Relaxed surfaces of TmCuPb (P63mc)

Miller indices refer to the conventional cell with roughly a = 4.5 Å, c = 7.3 Å. A slab's termination, or an adsorbate's site, needn't be the most stable one. Unless it was free, the lattice is the bulk crystal's, which may come from another functional.

A (10-12) slab (6 Cu, 6 Pb and 6 Tm atoms), relaxed in RPBE with the first 6 atoms held:
18
Lattice="4.6408 0 0 0 10.9261 0 0 0 22.2062" pbc="T T F"
Cu 0 7.819 10.372
Pb 2.32 2.866 10.927
Cu 0 1.37 11.28
Tm 0 5.014 11.281
Tm 2.32 10.477 11.281
Pb 2.32 7.344 11.834
Pb 0 5.913 7.986
Cu 2.32 0.832 8.612
Tm 0 2.658 8.648
Tm 2.32 7.994 8.603
Pb 0 10.315 8.881
Cu 2.32 4.91 9.105
Cu 2.32 5.005 13.261
Tm 0 7.519 13.882
Cu 2.32 9.432 13.881
Pb 0 10.899 13.876
Tm 2.32 2.151 13.985
Pb 0 4.386 14.676

A (10-12) slab (6 Cu, 6 Pb and 6 Tm atoms), relaxed in RPBE with the first 8 atoms held:
18
Lattice="4.6408 0 0 0 10.9261 0 0 0 22.2062" pbc="T T F"
Pb 0 5.913 6.736
Cu 2.32 0.832 7.362
Tm 0 2.658 7.398
Tm 2.32 7.994 7.353
Pb 0 10.315 7.631
Cu 2.32 4.91 7.855
Cu 0 7.819 9.122
Pb 2.32 2.866 9.677
Tm 2.32 10.51 10.039
Tm 0 5.014 10.082
Cu 0 1.413 10.214
Pb 2.32 7.345 10.529
Cu 2.32 5.047 12.041
Tm 0 7.53 12.605
Cu 2.32 9.426 12.615
Tm 2.32 2.163 12.734
Pb 0 10.892 12.712
Pb 0 4.4 13.449

A (10-12) slab (6 Cu, 6 Pb and 6 Tm atoms), relaxed in RPBE with the first 10 atoms held:
18
Lattice="4.6408 0 0 0 10.9261 0 0 0 22.2062" pbc="T T F"
Pb 0 4.386 6.28
Tm 2.32 2.151 6.971
Tm 0 7.519 7.074
Cu 2.32 9.432 7.076
Pb 0 10.899 7.08
Cu 2.32 5.005 7.696
Pb 2.32 7.344 9.122
Cu 0 1.37 9.677
Tm 0 5.014 9.675
Tm 2.32 10.477 9.675
Pb 2.32 2.822 10.082
Cu 0 7.887 10.584
Cu 2.32 4.918 11.846
Pb 0 10.332 12.089
Tm 0 2.669 12.329
Cu 2.32 0.833 12.358
Tm 2.32 8.006 12.353
Pb 0 5.926 12.959

A (10-12) slab with C added as an adsorbate (1 C, 12 Cu, 12 Pb and 12 Tm atoms), relaxed in RPBE with the first 20 atoms held:
37
Lattice="9.2815 0 0 0 10.9261 0 0 0 22.2062" pbc="T T F"
Pb 0 4.386 6.28
Pb 4.641 4.386 6.28
Tm 2.32 2.151 6.971
Tm 6.961 2.151 6.971
Tm 0 7.519 7.074
Tm 4.641 7.519 7.074
Cu 2.32 9.432 7.076
Cu 6.961 9.432 7.076
Pb 0 10.899 7.08
Pb 4.641 10.899 7.08
Cu 2.32 5.005 7.696
Cu 6.961 5.005 7.696
Pb 2.32 7.344 9.122
Pb 6.961 7.344 9.122
Cu 0 1.37 9.677
Cu 4.641 1.37 9.677
Tm 0 5.014 9.675
Tm 4.641 5.014 9.675
Tm 2.32 10.477 9.675
Tm 6.961 10.477 9.675
Pb 2.32 2.856 10.044
Pb 6.961 2.781 10.124
Cu 4.645 7.861 10.56
Cu 9.277 7.861 10.56
Cu 6.961 4.932 11.795
Pb 0.013 10.261 12.071
Pb 4.628 10.261 12.071
Tm 2.32 7.941 12.335
Cu 6.961 0.651 12.363
Tm 0.044 2.617 12.439
Tm 4.597 2.617 12.439
Cu 2.32 4.602 12.412
Tm 6.961 8.002 12.364
Cu 2.32 0.677 12.457
C 2.32 2.617 12.634
Pb 4.664 5.94 12.918
Pb 9.258 5.94 12.918

A (10-12) slab with C added as an adsorbate (1 C, 12 Cu, 12 Pb and 12 Tm atoms), relaxed in RPBE with the first 16 atoms held:
37
Lattice="9.2815 0 0 0 10.9261 0 0 0 22.2062" pbc="T T F"
Pb 0 5.913 6.736
Pb 4.641 5.913 6.736
Cu 2.32 0.832 7.362
Cu 6.961 0.832 7.362
Tm 0 2.658 7.398
Tm 4.641 2.658 7.398
Tm 2.32 7.994 7.353
Tm 6.961 7.994 7.353
Pb 0 10.315 7.631
Pb 4.641 10.315 7.631
Cu 2.32 4.91 7.855
Cu 6.961 4.91 7.855
Cu 0 7.819 9.122
Cu 4.641 7.819 9.122
Pb 2.32 2.866 9.677
Pb 6.961 2.866 9.677
Tm 6.961 10.501 10.048
Tm 4.652 4.988 10.114
Tm 9.27 4.988 10.114
Tm 2.32 10.445 10.121
Cu 0.006 1.438 10.228
Cu 4.635 1.438 10.228
Pb 2.32 7.161 10.372
Pb 6.961 7.369 10.571
Cu 6.961 5.062 12.05
Cu 6.961 9.544 12.642
Pb 0.019 0.03 12.703
Pb 4.621 0.03 12.703
Tm 2.32 2.241 12.726
Tm 6.961 2.157 12.738
Cu 2.32 5.515 12.693
Tm 0.055 7.562 12.723
Tm 4.586 7.562 12.723
Cu 2.32 9.514 12.825
C 2.32 7.563 12.868
Pb 4.685 4.318 13.418
Pb 9.237 4.318 13.418

A (10-12) slab (12 Cu, 12 Pb and 12 Tm atoms), relaxed in RPBE with the first 20 atoms held:
36
Lattice="9.2815 0 0 0 10.9261 0 0 0 22.2062" pbc="T T F"
Pb 0 4.386 6.28
Pb 4.641 4.386 6.28
Tm 2.32 2.151 6.971
Tm 6.961 2.151 6.971
Tm 0 7.519 7.074
Tm 4.641 7.519 7.074
Cu 2.32 9.432 7.076
Cu 6.961 9.432 7.076
Pb 0 10.899 7.08
Pb 4.641 10.899 7.08
Cu 2.32 5.005 7.696
Cu 6.961 5.005 7.696
Pb 2.32 7.344 9.122
Pb 6.961 7.344 9.122
Cu 0 1.37 9.677
Cu 4.641 1.37 9.677
Tm 0 5.014 9.675
Tm 4.641 5.014 9.675
Tm 2.32 10.477 9.675
Tm 6.961 10.477 9.675
Pb 2.32 2.817 10.083
Pb 6.961 2.817 10.085
Cu 0.001 7.879 10.59
Cu 4.64 7.879 10.59
Cu 2.32 4.938 11.822
Cu 6.961 4.941 11.82
Pb 0.001 10.328 12.094
Pb 4.64 10.328 12.094
Cu 2.32 0.835 12.348
Cu 6.961 0.83 12.345
Tm 4.642 2.663 12.328
Tm 9.28 2.663 12.328
Tm 2.32 8.012 12.361
Tm 6.961 8.013 12.36
Pb 0 5.916 12.959
Pb 4.641 5.916 12.959
